Relaxed structures from a DFT study of the coherent interface of Cu(111) with two sheets of h-BN

They can include metastable forms and reference structures, such as a clean host or a free molecule. Learned potentials proposed many of the starting structures, and made any amorphous part.

A slab (B24Cu48N24), relaxed in r2SCAN+rVV10 with the first 24 atoms held:
96
Lattice="7.5523 4.3603 0 -7.5523 4.3603 0 0 0 23.8687" pbc="T T F"
B -1.231 2.162 17.892
B 1.286 2.162 17.892
N -2.49 2.889 17.892
N 0.028 2.889 17.892
N 2.545 2.889 17.892
B -5.007 4.342 17.892
B -2.49 4.342 17.892
B 0.028 4.342 17.892
B 2.545 4.342 17.892
B 5.063 4.342 17.892
N -6.266 5.069 17.892
N -3.748 5.069 17.892
N -1.231 5.069 17.892
N 1.286 5.069 17.892
N 3.804 5.069 17.892
N 6.321 5.069 17.892
B -3.748 6.522 17.892
B -1.231 6.522 17.892
B 1.286 6.522 17.892
B 3.804 6.522 17.892
N -2.49 7.249 17.892
N 0.028 7.249 17.892
N 2.545 7.249 17.892
B 0.028 8.702 17.892
Cu -1.231 2.162 5.348
Cu 1.286 2.162 5.348
Cu -5.007 4.342 5.348
Cu -2.49 4.342 5.348
Cu 0.028 4.342 5.348
Cu 2.545 4.342 5.348
Cu 5.063 4.342 5.348
Cu -3.748 6.522 5.348
Cu -1.231 6.522 5.348
Cu 1.286 6.522 5.348
Cu 3.804 6.522 5.348
Cu 0.028 8.702 5.348
Cu 0.028 1.435 7.384
Cu -3.748 3.615 7.384
Cu -1.231 3.615 7.384
Cu 1.286 3.615 7.384
Cu 3.804 3.615 7.384
Cu -5.007 5.795 7.384
Cu -2.49 5.795 7.384
Cu 0.028 5.795 7.384
Cu 2.545 5.795 7.384
Cu 5.063 5.795 7.384
Cu -1.231 7.976 7.384
Cu 1.286 7.976 7.384
Cu -2.49 2.889 9.426
Cu 0.028 2.889 9.426
Cu 2.545 2.889 9.426
Cu -6.266 5.069 9.426
Cu -3.748 5.069 9.426
Cu -1.231 5.069 9.426
Cu 1.286 5.069 9.426
Cu 3.804 5.069 9.426
Cu 6.321 5.069 9.426
Cu -2.49 7.249 9.426
Cu 0.028 7.249 9.426
Cu 2.545 7.249 9.426
Cu -1.231 2.162 11.457
Cu 1.286 2.162 11.457
Cu -5.007 4.342 11.457
Cu -2.49 4.342 11.457
Cu 0.028 4.342 11.457
Cu 2.545 4.342 11.457
Cu 5.063 4.342 11.457
Cu -3.748 6.522 11.457
Cu -1.231 6.522 11.457
Cu 1.286 6.522 11.457
Cu 3.804 6.522 11.457
Cu 0.028 8.702 11.457
N -1.231 2.162 14.595
N 1.286 2.162 14.595
B -2.49 2.889 14.588
B 0.028 2.889 14.588
B 2.545 2.889 14.588
N -5.007 4.342 14.595
N -2.49 4.342 14.595
N 0.028 4.342 14.595
N 2.545 4.342 14.595
N 5.063 4.342 14.595
B -6.266 5.069 14.588
B -3.748 5.069 14.588
B -1.231 5.069 14.588
B 1.286 5.069 14.588
B 3.804 5.069 14.588
B 6.321 5.069 14.588
N -3.748 6.522 14.595
N -1.231 6.522 14.595
N 1.286 6.522 14.595
N 3.804 6.522 14.595
B -2.49 7.249 14.588
B 0.028 7.249 14.588
B 2.545 7.249 14.588
N 0.028 8.702 14.595

A slab (B24Cu48N24), relaxed in r2SCAN+rVV10 with the first 24 atoms held:
96
Lattice="7.5523 4.3603 0 -7.5523 4.3603 0 0 0 23.8687" pbc="T T F"
B -1.258 2.146 17.892
B 1.259 2.146 17.892
N -2.517 2.872 17.892
N 0.001 2.872 17.892
N 2.518 2.872 17.892
B -5.034 4.326 17.892
B -2.517 4.326 17.892
B 0.001 4.326 17.892
B 2.518 4.326 17.892
B 5.035 4.326 17.892
N -6.293 5.052 17.892
N -3.776 5.052 17.892
N -1.258 5.052 17.892
N 1.259 5.052 17.892
N 3.777 5.052 17.892
N 6.294 5.052 17.892
B -3.776 6.506 17.892
B -1.258 6.506 17.892
B 1.259 6.506 17.892
B 3.777 6.506 17.892
N -2.517 7.233 17.892
N 0.001 7.233 17.892
N 2.518 7.233 17.892
B 0.001 8.686 17.892
Cu -2.517 2.872 5.326
Cu 0.001 2.872 5.326
Cu 2.518 2.872 5.326
Cu -6.293 5.052 5.326
Cu -3.776 5.052 5.326
Cu -1.258 5.052 5.326
Cu 1.259 5.052 5.326
Cu 3.777 5.052 5.326
Cu 6.294 5.052 5.326
Cu -2.517 7.233 5.326
Cu 0.001 7.233 5.326
Cu 2.518 7.233 5.326
Cu -1.258 2.146 7.364
Cu 1.259 2.146 7.364
Cu -5.034 4.326 7.364
Cu -2.517 4.326 7.364
Cu 0.001 4.326 7.364
Cu 2.518 4.326 7.364
Cu 5.035 4.326 7.364
Cu -3.776 6.506 7.364
Cu -1.258 6.506 7.364
Cu 1.259 6.506 7.364
Cu 3.777 6.506 7.364
Cu 0.001 8.686 7.364
Cu 0.001 1.419 9.411
Cu -3.776 3.599 9.411
Cu -1.258 3.599 9.411
Cu 1.259 3.599 9.411
Cu 3.777 3.599 9.411
Cu -5.034 5.779 9.411
Cu -2.517 5.779 9.411
Cu 0.001 5.779 9.411
Cu 2.518 5.779 9.411
Cu 5.035 5.779 9.411
Cu -1.258 7.959 9.411
Cu 1.259 7.959 9.411
Cu -1.258 2.146 11.453
Cu 1.259 2.146 11.453
Cu -5.034 4.326 11.453
Cu -2.517 4.326 11.453
Cu 0.001 4.326 11.453
Cu 2.518 4.326 11.453
Cu 5.035 4.326 11.453
Cu -3.776 6.506 11.453
Cu -1.258 6.506 11.453
Cu 1.259 6.506 11.453
Cu 3.777 6.506 11.453
Cu 0.001 8.686 11.453
N -1.258 2.146 14.588
N 1.259 2.146 14.588
B -2.517 2.872 14.58
B 0.001 2.872 14.58
B 2.518 2.872 14.58
N -5.034 4.326 14.588
N -2.517 4.326 14.588
N 0.001 4.326 14.588
N 2.518 4.326 14.588
N 5.035 4.326 14.588
B -6.293 5.052 14.58
B -3.776 5.052 14.58
B -1.258 5.052 14.58
B 1.259 5.052 14.58
B 3.777 5.052 14.58
B 6.294 5.052 14.58
N -3.776 6.506 14.588
N -1.258 6.506 14.588
N 1.259 6.506 14.588
N 3.777 6.506 14.588
B -2.517 7.233 14.58
B 0.001 7.233 14.58
B 2.518 7.233 14.58
N 0.001 8.686 14.588

A slab (B24Cu49N24), relaxed in r2SCAN+rVV10 with the first 24 atoms held:
97
Lattice="7.5523 4.3603 0 -7.5523 4.3603 0 0 0 23.8687" pbc="T T F"
B -1.229 2.158 17.892
B 1.289 2.158 17.892
N -2.487 2.885 17.892
N 0.03 2.885 17.892
N 2.547 2.885 17.892
B -5.005 4.338 17.892
B -2.487 4.338 17.892
B 0.03 4.338 17.892
B 2.547 4.338 17.892
B 5.065 4.338 17.892
N -6.264 5.065 17.892
N -3.746 5.065 17.892
N -1.229 5.065 17.892
N 1.289 5.065 17.892
N 3.806 5.065 17.892
N 6.324 5.065 17.892
B -3.746 6.518 17.892
B -1.229 6.518 17.892
B 1.289 6.518 17.892
B 3.806 6.518 17.892
N -2.487 7.245 17.892
N 0.03 7.245 17.892
N 2.547 7.245 17.892
B 0.03 8.699 17.892
Cu -2.485 2.837 4.696
Cu 0.03 2.832 4.681
Cu 2.545 2.837 4.696
Cu -6.265 5.01 4.708
Cu -3.751 5.021 4.707
Cu -1.232 5.018 4.68
Cu 1.292 5.018 4.68
Cu 3.811 5.021 4.707
Cu 6.325 5.01 4.708
Cu -2.494 7.199 4.707
Cu 0.03 7.194 4.697
Cu 2.554 7.199 4.707
Cu -1.226 2.103 6.725
Cu 1.286 2.103 6.725
Cu -2.492 4.295 6.725
Cu 0.03 4.29 6.703
Cu 2.552 4.295 6.725
Cu -3.758 6.476 6.746
Cu -1.236 6.471 6.724
Cu 1.296 6.471 6.724
Cu 3.818 6.476 6.746
Cu 0.03 8.637 6.748
Cu -5.005 4.29 6.759
Cu 5.065 4.29 6.759
Cu -1.231 3.562 8.74
Cu 1.29 3.562 8.74
Cu 0.03 5.746 8.738
Cu 0.03 1.37 8.775
Cu -3.735 3.571 8.801
Cu 3.795 3.571 8.801
Cu -5.017 5.749 8.801
Cu 5.077 5.749 8.801
Cu -2.5 5.75 8.772
Cu 2.56 5.75 8.772
Cu -1.23 7.91 8.802
Cu 1.29 7.91 8.802
Cu 0.03 2.809 10.768
Cu -6.267 5.002 10.84
Cu -3.758 5.027 10.838
Cu -1.257 5.033 10.76
Cu 1.317 5.033 10.76
Cu 3.818 5.027 10.838
Cu 6.327 5.002 10.84
Cu -2.502 7.202 10.839
Cu 2.562 7.202 10.839
Cu -2.47 2.847 10.851
Cu 2.53 2.847 10.851
Cu 0.03 7.176 10.852
Cu 0.03 4.308 12.583
N -1.231 2.149 14.621
N 1.291 2.149 14.621
B -2.49 2.878 14.603
B 0.03 2.854 14.617
B 2.55 2.878 14.603
N -5.005 4.333 14.59
N -2.492 4.333 14.619
N 0.03 4.333 14.603
N 2.552 4.333 14.619
N 5.065 4.333 14.59
B -6.263 5.055 14.59
B -3.751 5.061 14.59
B -1.25 5.072 14.614
B 1.31 5.072 14.614
B 3.811 5.061 14.59
B 6.323 5.055 14.59
N -3.747 6.513 14.593
N -1.231 6.517 14.618
N 1.291 6.517 14.618
N 3.807 6.513 14.593
B -2.491 7.243 14.589
B 0.03 7.243 14.6
B 2.551 7.243 14.589
N 0.03 8.693 14.593

A slab (B24Cu49N24), relaxed in r2SCAN+rVV10 with the first 24 atoms held:
97
Lattice="7.5523 4.3603 0 -7.5523 4.3603 0 0 0 23.8687" pbc="T T F"
B -1.242 2.157 17.892
B 1.276 2.157 17.892
N -2.5 2.884 17.892
N 0.017 2.884 17.892
N 2.535 2.884 17.892
B -5.018 4.338 17.892
B -2.5 4.338 17.892
B 0.017 4.338 17.892
B 2.535 4.338 17.892
B 5.052 4.338 17.892
N -6.277 5.064 17.892
N -3.759 5.064 17.892
N -1.242 5.064 17.892
N 1.276 5.064 17.892
N 3.793 5.064 17.892
N 6.311 5.064 17.892
B -3.759 6.518 17.892
B -1.242 6.518 17.892
B 1.276 6.518 17.892
B 3.793 6.518 17.892
N -2.5 7.245 17.892
N 0.017 7.245 17.892
N 2.535 7.245 17.892
B 0.017 8.698 17.892
Cu 0.02 1.431 4.673
Cu -3.758 3.608 4.673
Cu -1.24 3.613 4.673
Cu 1.275 3.61 4.653
Cu 3.794 3.61 4.653
Cu -5.018 5.785 4.664
Cu -2.503 5.791 4.673
Cu 0.012 5.794 4.664
Cu 2.535 5.792 4.653
Cu 5.057 5.794 4.664
Cu -1.243 7.974 4.673
Cu 1.275 7.969 4.673
Cu -2.493 2.886 6.711
Cu 0.02 2.886 6.705
Cu 2.535 2.877 6.683
Cu -6.275 5.058 6.711
Cu -3.761 5.058 6.711
Cu -1.247 5.069 6.711
Cu 1.27 5.068 6.683
Cu 3.799 5.068 6.683
Cu 6.316 5.069 6.711
Cu -2.503 7.246 6.705
Cu 0.01 7.246 6.711
Cu 2.535 7.241 6.705
Cu 1.279 2.15 8.741
Cu 0.012 4.344 8.741
Cu 2.535 4.338 8.691
Cu 5.057 4.344 8.741
Cu -3.762 6.511 8.741
Cu 1.268 6.519 8.741
Cu 3.801 6.519 8.741
Cu -1.238 2.16 8.769
Cu -5.018 4.334 8.769
Cu -2.5 4.338 8.76
Cu -1.245 6.52 8.769
Cu 0.017 8.698 8.76
Cu 1.256 3.599 10.739
Cu 3.813 3.599 10.739
Cu 2.535 5.814 10.739
Cu 0.012 1.426 10.804
Cu -3.757 3.617 10.804
Cu -1.248 3.609 10.804
Cu -5.018 5.801 10.82
Cu -2.496 5.786 10.804
Cu 0.025 5.786 10.82
Cu 5.044 5.786 10.82
Cu -1.235 7.97 10.804
Cu 1.274 7.978 10.804
Cu 2.535 4.338 12.571
N -1.241 2.158 14.583
N 1.273 2.154 14.611
B -2.497 2.887 14.581
B 0.014 2.883 14.592
B 2.535 2.859 14.606
N -5.018 4.337 14.583
N -2.5 4.338 14.58
N 0.012 4.337 14.611
N 2.535 4.338 14.591
N 5.057 4.337 14.611
B -6.277 5.06 14.581
B -3.758 5.06 14.581
B -1.246 5.066 14.581
B 1.254 5.077 14.606
B 3.815 5.077 14.606
B 6.315 5.066 14.581
N -3.757 6.514 14.611
N -1.242 6.518 14.583
N 1.274 6.522 14.611
N 3.795 6.522 14.611
B -2.498 7.243 14.592
B 0.013 7.248 14.581
B 2.535 7.248 14.592
N 0.017 8.698 14.58

A slab (B24Cu50N24), relaxed in r2SCAN+rVV10 with the first 24 atoms held:
98
Lattice="7.5523 4.3603 0 -7.5523 4.3603 0 0 0 23.8687" pbc="T T F"
B -1.242 2.165 17.892
B 1.275 2.165 17.892
N -2.501 2.892 17.892
N 0.016 2.892 17.892
N 2.534 2.892 17.892
B -5.019 4.345 17.892
B -2.501 4.345 17.892
B 0.016 4.345 17.892
B 2.534 4.345 17.892
B 5.051 4.345 17.892
N -6.277 5.072 17.892
N -3.76 5.072 17.892
N -1.242 5.072 17.892
N 1.275 5.072 17.892
N 3.792 5.072 17.892
N 6.31 5.072 17.892
B -3.76 6.525 17.892
B -1.242 6.525 17.892
B 1.275 6.525 17.892
B 3.792 6.525 17.892
N -2.501 7.252 17.892
N 0.016 7.252 17.892
N 2.534 7.252 17.892
B 0.016 8.705 17.892
Cu -1.278 0.739 4.519
Cu 1.237 0.74 4.534
Cu -2.545 2.91 4.534
Cu -0.026 2.921 4.544
Cu 2.49 2.918 4.511
Cu 5.012 2.914 4.498
Cu -3.801 5.089 4.519
Cu -1.287 5.092 4.533
Cu 1.224 5.101 4.543
Cu 3.747 5.096 4.511
Cu -0.023 7.28 4.533
Cu 2.487 7.274 4.544
Cu 3.752 2.186 6.532
Cu 5.013 4.37 6.532
Cu -1.283 6.549 6.549
Cu -0.015 0.018 6.568
Cu -1.28 2.19 6.576
Cu 1.238 2.2 6.566
Cu -5.059 4.365 6.576
Cu -2.546 4.356 6.568
Cu -0.034 4.375 6.597
Cu 2.483 4.374 6.552
Cu 3.744 6.539 6.566
Cu 1.224 6.554 6.597
Cu -0.006 1.475 8.618
Cu 2.499 1.467 8.596
Cu -3.803 3.619 8.618
Cu -1.294 3.638 8.647
Cu 3.748 3.644 8.558
Cu 6.274 3.647 8.577
Cu -6.32 3.654 8.647
Cu 1.235 3.653 8.627
Cu -2.543 5.815 8.577
Cu -0.045 5.834 8.65
Cu 2.484 5.816 8.627
Cu 5.009 5.814 8.596
Cu -1.242 0.76 10.618
Cu 2.48 2.929 10.648
Cu 5.029 2.904 10.575
Cu -3.802 5.047 10.618
Cu 3.734 5.1 10.648
Cu 1.259 0.752 10.699
Cu -2.544 2.885 10.699
Cu -0.023 2.93 10.682
Cu -1.302 5.091 10.703
Cu 1.213 5.108 10.682
Cu -0.03 7.294 10.703
Cu 2.481 7.267 10.682
Cu 5.083 4.335 12.474
Cu -3.735 6.502 12.474
B -1.234 0.734 14.59
N -1.254 2.177 14.619
N 1.258 2.172 14.613
B -2.513 2.899 14.604
B 0.002 2.904 14.601
B 2.5 2.908 14.589
N -5.035 4.349 14.619
N -2.512 4.349 14.615
N 0.003 4.353 14.605
N 2.516 4.355 14.621
N 5.041 4.36 14.56
B -6.289 5.079 14.604
B -3.775 5.054 14.59
B -1.252 5.075 14.602
B 1.256 5.083 14.598
B 3.762 5.093 14.589
N -3.778 6.527 14.56
N -1.25 6.529 14.619
N 1.261 6.533 14.605
N 3.778 6.536 14.613
B -2.497 7.25 14.556
B 0.009 7.259 14.602
B 2.516 7.258 14.601
N 0.007 8.713 14.615

A slab (B24Cu50N24), relaxed in r2SCAN+rVV10 with the first 24 atoms held:
98
Lattice="7.5523 4.3603 0 -7.5523 4.3603 0 0 0 23.8687" pbc="T T F"
B -1.235 2.165 17.892
B 1.282 2.165 17.892
N -2.494 2.892 17.892
N 0.023 2.892 17.892
N 2.541 2.892 17.892
B -5.012 4.345 17.892
B -2.494 4.345 17.892
B 0.023 4.345 17.892
B 2.541 4.345 17.892
B 5.058 4.345 17.892
N -6.27 5.072 17.892
N -3.753 5.072 17.892
N -1.235 5.072 17.892
N 1.282 5.072 17.892
N 3.8 5.072 17.892
N 6.317 5.072 17.892
B -3.753 6.526 17.892
B -1.235 6.526 17.892
B 1.282 6.526 17.892
B 3.8 6.526 17.892
N -2.494 7.252 17.892
N 0.023 7.252 17.892
N 2.541 7.252 17.892
B 0.023 8.706 17.892
Cu -2.492 1.724 4.526
Cu 0.021 1.724 4.526
Cu 2.534 1.731 4.53
Cu -6.271 3.907 4.542
Cu -3.754 3.91 4.52
Cu -1.235 3.911 4.502
Cu 1.283 3.91 4.52
Cu 3.8 3.907 4.542
Cu 6.317 3.904 4.545
Cu -2.499 6.093 4.518
Cu 0.028 6.093 4.518
Cu 2.548 6.091 4.53
Cu -2.492 3.179 6.545
Cu 0.021 3.179 6.545
Cu -1.235 5.369 6.535
Cu -1.235 0.993 6.577
Cu 1.273 1.001 6.573
Cu -5.006 3.183 6.573
Cu 2.535 3.183 6.573
Cu 5.055 3.178 6.584
Cu -3.763 5.368 6.556
Cu 1.292 5.368 6.556
Cu 3.809 5.361 6.573
Cu 0.026 7.538 6.584
Cu 0.02 0.273 8.639
Cu -3.748 2.449 8.615
Cu -1.235 2.447 8.597
Cu 1.277 2.449 8.615
Cu 3.792 2.453 8.631
Cu -5.021 4.64 8.607
Cu -2.498 4.64 8.561
Cu 0.027 4.64 8.561
Cu 2.551 4.64 8.607
Cu 5.061 4.633 8.639
Cu -1.235 6.807 8.627
Cu 1.29 6.813 8.631
Cu -3.795 3.893 10.612
Cu -1.235 3.896 10.567
Cu 1.325 3.893 10.612
Cu -2.499 1.737 10.697
Cu 0.028 1.737 10.697
Cu 2.548 1.716 10.695
Cu -6.282 3.912 10.677
Cu 3.811 3.912 10.677
Cu 6.317 3.918 10.683
Cu -2.498 6.094 10.673
Cu 0.028 6.094 10.673
Cu 2.533 6.077 10.695
Cu -2.497 4.495 12.484
Cu 0.027 4.495 12.484
N 0.023 0.033 14.612
B -1.235 0.754 14.603
B 1.279 0.757 14.607
N -3.755 2.211 14.617
N -1.235 2.209 14.622
N 1.284 2.211 14.617
N 3.798 2.218 14.625
B -5.011 2.942 14.611
B -2.497 2.919 14.594
B 0.026 2.919 14.594
B 2.541 2.942 14.611
B 5.056 2.946 14.613
N -5.017 4.393 14.626
N -2.502 4.393 14.568
N 0.031 4.393 14.568
N 2.546 4.393 14.626
N 5.059 4.394 14.612
B -3.776 5.132 14.6
B -1.235 5.14 14.566
B 1.305 5.132 14.6
B 3.803 5.118 14.607
N -1.235 6.582 14.635
N 1.284 6.578 14.625
B 0.026 7.306 14.613

A periodic cell (B24Cu84N24), relaxed in r2SCAN+rVV10 with the first 36 atoms held:
132
Lattice="7.5523 4.3603 0 -7.5523 4.3603 0 -1.2587 0.7267 21.7757" pbc="T T T"
Cu -1.233 2.164 1.446
Cu 1.284 2.164 1.446
Cu -5.009 4.344 1.446
Cu -2.492 4.344 1.446
Cu 0.026 4.344 1.446
Cu 2.543 4.344 1.446
Cu 5.06 4.344 1.446
Cu -3.751 6.524 1.446
Cu -1.233 6.524 1.446
Cu 1.284 6.524 1.446
Cu 3.802 6.524 1.446
Cu 0.026 8.704 1.446
B -1.233 2.164 20.107
B 1.284 2.164 20.107
N -2.492 2.891 20.099
N 0.026 2.891 20.099
N 2.543 2.891 20.099
B -5.009 4.344 20.107
B -2.492 4.344 20.107
B 0.026 4.344 20.107
B 2.543 4.344 20.107
B 5.06 4.344 20.107
N -6.268 5.071 20.099
N -3.751 5.071 20.099
N -1.233 5.071 20.099
N 1.284 5.071 20.099
N 3.802 5.071 20.099
N 6.319 5.071 20.099
B -3.751 6.524 20.107
B -1.233 6.524 20.107
B 1.284 6.524 20.107
B 3.802 6.524 20.107
N -2.492 7.251 20.099
N 0.026 7.251 20.099
N 2.543 7.251 20.099
B 0.026 8.704 20.107
Cu 0.026 1.437 3.479
Cu -3.751 3.617 3.479
Cu -1.233 3.617 3.479
Cu 1.284 3.617 3.479
Cu 3.802 3.617 3.479
Cu -5.009 5.798 3.479
Cu -2.492 5.798 3.479
Cu 0.026 5.798 3.479
Cu 2.543 5.798 3.479
Cu 5.06 5.798 3.479
Cu -1.233 7.978 3.479
Cu 1.284 7.978 3.479
Cu -2.492 2.891 5.526
Cu 0.026 2.891 5.526
Cu 2.543 2.891 5.526
Cu -6.268 5.071 5.526
Cu -3.751 5.071 5.526
Cu -1.233 5.071 5.526
Cu 1.284 5.071 5.526
Cu 3.802 5.071 5.526
Cu 6.319 5.071 5.526
Cu -2.492 7.251 5.526
Cu 0.026 7.251 5.526
Cu 2.543 7.251 5.526
Cu -1.233 2.164 7.58
Cu 1.284 2.164 7.58
Cu -5.009 4.344 7.58
Cu -2.492 4.344 7.58
Cu 0.026 4.344 7.58
Cu 2.543 4.344 7.58
Cu 5.06 4.344 7.58
Cu -3.751 6.524 7.58
Cu -1.233 6.524 7.58
Cu 1.284 6.524 7.58
Cu 3.802 6.524 7.58
Cu 0.026 8.704 7.58
Cu 0.026 1.437 9.635
Cu -3.751 3.617 9.635
Cu -1.233 3.617 9.635
Cu 1.284 3.617 9.635
Cu 3.802 3.617 9.635
Cu -5.009 5.798 9.635
Cu -2.492 5.798 9.635
Cu 0.026 5.798 9.635
Cu 2.543 5.798 9.635
Cu 5.06 5.798 9.635
Cu -1.233 7.978 9.635
Cu 1.284 7.978 9.635
Cu -2.492 2.891 11.682
Cu 0.026 2.891 11.682
Cu 2.543 2.891 11.682
Cu -6.268 5.071 11.682
Cu -3.751 5.071 11.682
Cu -1.233 5.071 11.682
Cu 1.284 5.071 11.682
Cu 3.802 5.071 11.682
Cu 6.319 5.071 11.682
Cu -2.492 7.251 11.682
Cu 0.026 7.251 11.682
Cu 2.543 7.251 11.682
Cu -1.233 2.164 13.716
Cu 1.284 2.164 13.716
Cu -5.009 4.344 13.716
Cu -2.492 4.344 13.716
Cu 0.026 4.344 13.716
Cu 2.543 4.344 13.716
Cu 5.06 4.344 13.716
Cu -3.751 6.524 13.716
Cu -1.233 6.524 13.716
Cu 1.284 6.524 13.716
Cu 3.802 6.524 13.716
Cu 0.026 8.704 13.716
N -1.233 2.164 16.835
N 1.284 2.164 16.835
B -2.492 2.891 16.827
B 0.026 2.891 16.827
B 2.543 2.891 16.827
N -5.009 4.344 16.835
N -2.492 4.344 16.835
N 0.026 4.344 16.835
N 2.543 4.344 16.835
N 5.06 4.344 16.835
B -6.268 5.071 16.827
B -3.751 5.071 16.827
B -1.233 5.071 16.827
B 1.284 5.071 16.827
B 3.802 5.071 16.827
B 6.319 5.071 16.827
N -3.751 6.524 16.835
N -1.233 6.524 16.835
N 1.284 6.524 16.835
N 3.802 6.524 16.835
B -2.492 7.251 16.827
B 0.026 7.251 16.827
B 2.543 7.251 16.827
N 0.026 8.704 16.835

A periodic cell (B24Cu83N24), relaxed in r2SCAN+rVV10 with the first 36 atoms held:
131
Lattice="7.5523 4.3603 0 -7.5523 4.3603 0 -1.2587 0.7267 21.7757" pbc="T T T"
Cu -1.234 2.162 1.446
Cu 1.284 2.162 1.446
Cu -5.01 4.342 1.446
Cu -2.492 4.342 1.446
Cu 0.025 4.342 1.446
Cu 2.542 4.342 1.446
Cu 5.06 4.342 1.446
Cu -3.751 6.522 1.446
Cu -1.234 6.522 1.446
Cu 1.284 6.522 1.446
Cu 3.801 6.522 1.446
Cu 0.025 8.702 1.446
B -1.234 2.162 20.107
B 1.284 2.162 20.107
N -2.492 2.889 20.099
N 0.025 2.889 20.099
N 2.542 2.889 20.099
B -5.01 4.342 20.107
B -2.492 4.342 20.107
B 0.025 4.342 20.107
B 2.542 4.342 20.107
B 5.06 4.342 20.107
N -6.269 5.069 20.099
N -3.751 5.069 20.099
N -1.234 5.069 20.099
N 1.284 5.069 20.099
N 3.801 5.069 20.099
N 6.319 5.069 20.099
B -3.751 6.522 20.107
B -1.234 6.522 20.107
B 1.284 6.522 20.107
B 3.801 6.522 20.107
N -2.492 7.249 20.099
N 0.025 7.249 20.099
N 2.542 7.249 20.099
B 0.025 8.702 20.107
Cu 0.025 1.435 3.483
Cu -3.751 3.614 3.481
Cu -1.233 3.616 3.481
Cu 1.283 3.616 3.481
Cu 3.801 3.614 3.481
Cu -5.011 5.795 3.481
Cu -2.493 5.795 3.481
Cu 0.025 5.797 3.481
Cu 2.543 5.795 3.481
Cu 5.061 5.795 3.481
Cu -1.233 7.976 3.483
Cu 1.284 7.976 3.483
Cu -2.491 2.888 5.53
Cu 0.025 2.89 5.532
Cu 2.541 2.888 5.53
Cu -6.269 5.068 5.535
Cu -3.752 5.067 5.53
Cu -1.235 5.07 5.53
Cu 1.284 5.07 5.53
Cu 3.802 5.067 5.53
Cu 6.319 5.068 5.535
Cu -2.494 7.248 5.532
Cu 0.025 7.25 5.535
Cu 2.543 7.248 5.532
Cu -1.232 2.162 7.59
Cu 1.281 2.162 7.59
Cu -5.011 4.34 7.59
Cu -2.493 4.342 7.584
Cu 0.025 4.346 7.584
Cu 2.542 4.342 7.584
Cu 5.061 4.34 7.59
Cu -3.755 6.52 7.584
Cu -1.235 6.524 7.59
Cu 1.285 6.524 7.59
Cu 3.804 6.52 7.584
Cu 0.025 8.703 7.596
Cu -3.75 3.61 9.639
Cu -1.23 3.62 9.639
Cu 1.28 3.62 9.639
Cu 3.799 3.61 9.639
Cu -5.019 5.79 9.643
Cu -2.498 5.797 9.639
Cu 0.025 5.806 9.643
Cu 2.548 5.797 9.639
Cu 5.069 5.79 9.643
Cu 0.025 1.433 9.654
Cu -1.232 7.977 9.654
Cu 1.281 7.977 9.654
Cu -2.488 2.884 11.679
Cu 0.025 2.88 11.692
Cu 2.537 2.884 11.679
Cu -6.291 5.056 11.732
Cu -3.757 5.067 11.679
Cu -1.233 5.075 11.679
Cu 1.282 5.075 11.679
Cu 3.807 5.067 11.679
Cu 6.34 5.056 11.731
Cu -2.485 7.253 11.692
Cu 0.025 7.274 11.732
Cu 2.535 7.253 11.691
Cu -1.239 2.174 13.702
Cu 1.29 2.174 13.702
Cu -4.996 4.34 13.702
Cu -2.492 4.342 13.716
Cu 0.025 4.345 13.713
Cu 2.543 4.342 13.716
Cu 5.047 4.34 13.702
Cu -3.754 6.52 13.713
Cu -1.241 6.511 13.702
Cu 1.292 6.511 13.702
Cu 3.805 6.52 13.713
N -1.232 2.161 16.775
N 1.284 2.161 16.774
B -2.491 2.888 16.775
B 0.026 2.889 16.77
B 2.544 2.888 16.775
N -5.009 4.341 16.775
N -2.491 4.341 16.787
N 0.026 4.342 16.788
N 2.544 4.341 16.787
N 5.061 4.341 16.775
B -6.269 5.067 16.767
B -3.75 5.068 16.775
B -1.232 5.068 16.775
B 1.285 5.068 16.775
B 3.802 5.068 16.775
B 6.321 5.067 16.768
N -3.75 6.521 16.788
N -1.232 6.522 16.774
N 1.284 6.522 16.775
N 3.802 6.521 16.788
B -2.492 7.248 16.77
B 2.544 7.248 16.771
B 0.026 7.25 16.767
N 0.026 8.702 16.774
